Relaxed structures: I-42d ZnSiAs2(100) on C2/m Al2O3(100)

1 cell of ZnSiAs2(100) on 4 of Al2O3(100), with [010] along [010]; the film is strained by +3.8% and +2.9% in the plane and −3.1% along its normal. The learned potential PET-MAD placed the film on the substrate, for up to three pairs of terminations. DFT then relaxed up to 6 Å on each side of the interface, with the rest of the substrate held and the rest of the film rigid, and the same atoms of each slab alone.

The interface (64 Al, 32 As, 96 O, 16 Si and 16 Zn atoms), relaxed in r2SCAN+rVV10:
224
Lattice="5.8057 0 0 0 11.2194 0 0 0 60.48" pbc="T T F"
O 1.452 1.139 7.579
O 4.355 1.139 7.579
O 1.451 4.311 7.604
O 4.354 4.311 7.604
O 1.452 6.749 7.579
O 4.355 6.749 7.579
O 1.451 9.92 7.604
O 4.354 9.92 7.604
Al 0 5.534 7.838
Al 2.903 5.534 7.838
Al 0 11.144 7.838
Al 2.903 11.144 7.838
Al 1.452 2.719 8.418
Al 4.355 2.719 8.418
Al 1.452 8.329 8.418
Al 4.355 8.329 8.418
O 0.001 2.703 9.433
O 2.903 2.703 9.433
O 0.001 8.312 9.433
O 2.903 8.312 9.433
O 0.001 5.559 9.657
O 2.904 5.559 9.657
O 0.001 11.168 9.657
O 2.904 11.168 9.657
Al 1.452 5.522 10.623
Al 4.355 5.522 10.623
Al 1.452 11.132 10.623
Al 4.355 11.132 10.623
Al 0.001 2.798 11.315
Al 2.904 2.798 11.315
Al 0.001 8.408 11.315
Al 2.904 8.408 11.315
O 1.452 3.965 11.407
O 4.355 3.965 11.407
O 1.452 9.575 11.407
O 4.355 9.575 11.407
O 1.452 1.454 11.513
O 4.355 1.454 11.513
O 1.452 7.064 11.513
O 4.355 7.064 11.513
O 0 2.636 13.261
O 2.903 2.636 13.261
O 0 8.245 13.261
O 2.903 8.245 13.261
O 0 0.106 13.389
O 2.903 0.106 13.389
Al 1.451 1.284 13.431
Al 4.354 1.284 13.431
O 0 5.715 13.389
O 2.903 5.715 13.389
Al 1.451 6.894 13.431
Al 4.354 6.894 13.431
Al 0 4.162 14.199
Al 2.903 4.162 14.199
Al 0 9.772 14.199
Al 2.903 9.772 14.199
O 1.451 4.113 15.18
O 4.354 4.113 15.18
O 1.451 9.723 15.18
O 4.354 9.723 15.18
O 1.451 1.406 15.289
O 4.354 1.406 15.289
O 1.451 7.016 15.289
O 4.354 7.016 15.289
Al 0 1.357 16.271
Al 2.903 1.357 16.271
Al 0 6.966 16.271
Al 2.903 6.966 16.271
Al 1.451 4.235 17.039
Al 4.354 4.235 17.039
Al 1.451 9.845 17.039
Al 4.354 9.845 17.039
O 0 5.413 17.081
O 2.903 5.413 17.081
O 0 11.023 17.081
O 2.903 11.023 17.081
O 0 2.883 17.209
O 2.903 2.883 17.209
O 0 8.493 17.209
O 2.903 8.493 17.209
O 1.451 4.061 18.962
O 4.354 4.061 18.962
O 1.451 9.671 18.962
O 4.354 9.671 18.962
O 1.451 1.531 19.09
O 4.354 1.531 19.09
Al 0 2.709 19.132
Al 2.903 2.709 19.132
O 1.451 7.141 19.09
O 4.354 7.141 19.09
Al 0 8.319 19.132
Al 2.903 8.319 19.132
Al 1.451 5.587 19.9
Al 4.354 5.587 19.9
Al 1.451 11.197 19.9
Al 4.354 11.197 19.9
O 0 5.538 20.882
O 2.903 5.538 20.882
O 0 11.148 20.882
O 2.903 11.148 20.882
O 0 2.831 20.991
O 2.903 2.831 20.991
O 0 8.441 20.991
O 2.903 8.441 20.991
Al 1.451 2.782 21.973
Al 4.354 2.782 21.973
Al 1.451 8.392 21.973
Al 4.354 8.392 21.973
Al 0 0.05 22.741
Al 2.903 0.05 22.741
Al 0 5.66 22.741
Al 2.903 5.66 22.741
O 1.451 1.228 22.783
O 4.354 1.228 22.783
O 1.451 6.838 22.783
O 4.354 6.838 22.783
O 1.451 4.308 22.911
O 4.354 4.308 22.911
O 1.451 9.918 22.911
O 4.354 9.918 22.911
O 2.907 5.484 24.665
O 5.801 5.485 24.67
O 0 11.094 24.666
O 2.903 11.095 24.665
O 2.903 2.969 24.765
O 5.805 2.97 24.773
Al 1.452 4.14 24.849
O 2.908 8.585 24.781
O 5.803 8.584 24.787
Al 4.352 4.14 24.851
Al 1.453 9.747 24.858
Al 4.355 9.752 24.86
Al 0 1.415 25.554
Al 2.902 1.416 25.552
Al 2.917 7.026 25.562
Al 5.795 7.025 25.573
O 1.452 1.379 26.527
O 4.353 1.378 26.525
O 1.458 6.998 26.507
O 4.351 6.999 26.554
O 1.457 4.212 26.721
O 4.346 4.217 26.73
O 1.456 9.859 26.742
O 4.356 9.857 26.748
Al 0.002 4.208 27.72
Al 2.898 4.214 27.745
Al 0.005 9.83 27.754
Al 2.905 9.828 27.758
Al 1.451 1.405 28.342
Al 4.354 1.404 28.339
Al 1.457 7.018 28.312
Al 4.356 7.011 28.416
O 0.018 5.795 28.507
O 0.001 0.187 28.608
O 2.904 0.186 28.613
O 2.902 2.63 28.583
O 5.802 2.631 28.567
O 2.881 5.786 28.571
O 2.893 8.247 28.576
O 0.024 8.251 28.572
As 0.676 4.84 31.33
As 4.592 6.63 31.261
Si 2.741 5.83 32.639
Zn 3.544 1.429 32.826
Si 5.312 3.199 32.758
Zn 5.369 8.361 32.765
As 1.262 1.906 33.809
As 1.559 7.526 33.846
As 4.292 10.346 33.796
As 4.104 4.645 34.191
Si 0.011 0.406 35.18
Zn 5.736 6.168 35.246
Si 2.85 8.969 35.205
Zn 2.697 3.142 35.415
As 1.39 10.276 36.546
As 4.418 1.788 36.592
As 4.178 7.541 36.597
As 1.321 4.697 36.681
Zn 2.81 0.488 37.958
Si 5.714 3.288 37.958
Si 2.81 6.079 37.959
Zn 5.713 8.88 37.958
As 1.272 1.877 39.311
As 4.261 4.682 39.256
As 1.445 7.489 39.312
As 4.263 10.294 39.366
Si 5.713 0.469 40.667
Zn 2.81 3.27 40.666
Zn 5.713 6.098 40.667
Si 2.811 8.897 40.667
As 4.348 1.88 42.02
As 4.175 7.487 42.02
As 1.358 10.292 41.964
As 1.36 4.684 42.075
Zn 2.81 0.488 43.375
Si 5.714 3.288 43.375
Si 2.81 6.079 43.376
Zn 5.713 8.88 43.375
As 1.272 1.877 44.728
As 4.261 4.682 44.673
As 1.445 7.489 44.729
As 4.263 10.294 44.783
Si 5.713 0.469 46.084
Zn 2.81 3.27 46.083
Zn 5.713 6.098 46.084
Si 2.811 8.897 46.084
As 4.348 1.88 47.437
As 4.175 7.487 47.437
As 1.358 10.292 47.381
As 1.36 4.684 47.492
Zn 0.002 8.811 48.686
Zn 2.75 0.558 48.79
Si 5.689 3.343 48.819
Si 2.753 6.066 48.849
As 4.421 10.313 49.895
As 1.165 1.921 50.218
As 4.24 4.726 50.219
As 1.473 7.556 50.228
Zn 4.963 7.061 51.158
Zn 3.183 2.706 51.298
Si 3.215 8.857 51.307
Si 5.768 0.257 51.485
As 2.05 10.469 52.774
As 3.923 1.031 52.913

The strained slab of I-42d ZnSiAs2(100) alone (32 As, 16 Si and 16 Zn atoms), relaxed in r2SCAN+rVV10:
64
Lattice="5.8057 0 0 0 11.2194 0 0 0 35.84" pbc="T T F"
As 4.602 6.611 7.054
As 0.669 4.864 7.197
Si 2.772 5.853 8.5
Si 5.32 3.212 8.644
Zn 5.343 8.302 8.643
Zn 3.559 1.44 8.758
As 1.262 1.91 9.702
As 1.559 7.517 9.727
As 4.298 10.33 9.683
As 4.106 4.657 10.067
Si 0.01 0.403 11.069
Zn 5.74 6.167 11.134
Si 2.847 8.964 11.089
Zn 2.704 3.147 11.297
As 1.391 10.274 12.434
As 4.416 1.786 12.479
As 4.176 7.539 12.484
As 1.324 4.694 12.567
Zn 2.812 0.483 13.845
Si 5.716 3.283 13.845
Si 2.812 6.074 13.846
Zn 5.715 8.875 13.845
As 4.263 4.677 15.143
As 1.274 1.872 15.198
As 1.447 7.485 15.199
As 4.265 10.289 15.253
Si 5.715 0.465 16.555
Zn 2.812 3.265 16.553
Zn 5.715 6.093 16.554
Si 2.813 8.893 16.554
As 4.35 1.875 17.907
As 4.177 7.482 17.907
As 1.36 10.287 17.851
As 1.362 4.679 17.962
Zn 2.812 0.483 19.262
Si 5.716 3.283 19.262
Si 2.812 6.074 19.263
Zn 5.715 8.875 19.262
As 1.274 1.872 20.615
As 4.263 4.677 20.56
As 1.447 7.485 20.616
As 4.265 10.289 20.67
Si 5.715 0.465 21.971
Zn 2.812 3.265 21.97
Zn 5.715 6.093 21.971
Si 2.813 8.893 21.971
As 4.35 1.875 23.324
As 4.177 7.482 23.324
As 1.36 10.287 23.268
As 1.362 4.679 23.379
Zn 0.004 8.806 24.573
Zn 2.752 0.554 24.677
Si 5.691 3.338 24.706
Si 2.756 6.061 24.736
As 4.423 10.308 25.782
As 1.167 1.917 26.106
As 4.242 4.722 26.106
As 1.476 7.552 26.115
Zn 4.965 7.056 27.045
Zn 3.186 2.701 27.185
Si 3.217 8.853 27.194
Si 5.77 0.252 27.372
As 2.052 10.465 28.661
As 3.925 1.026 28.8
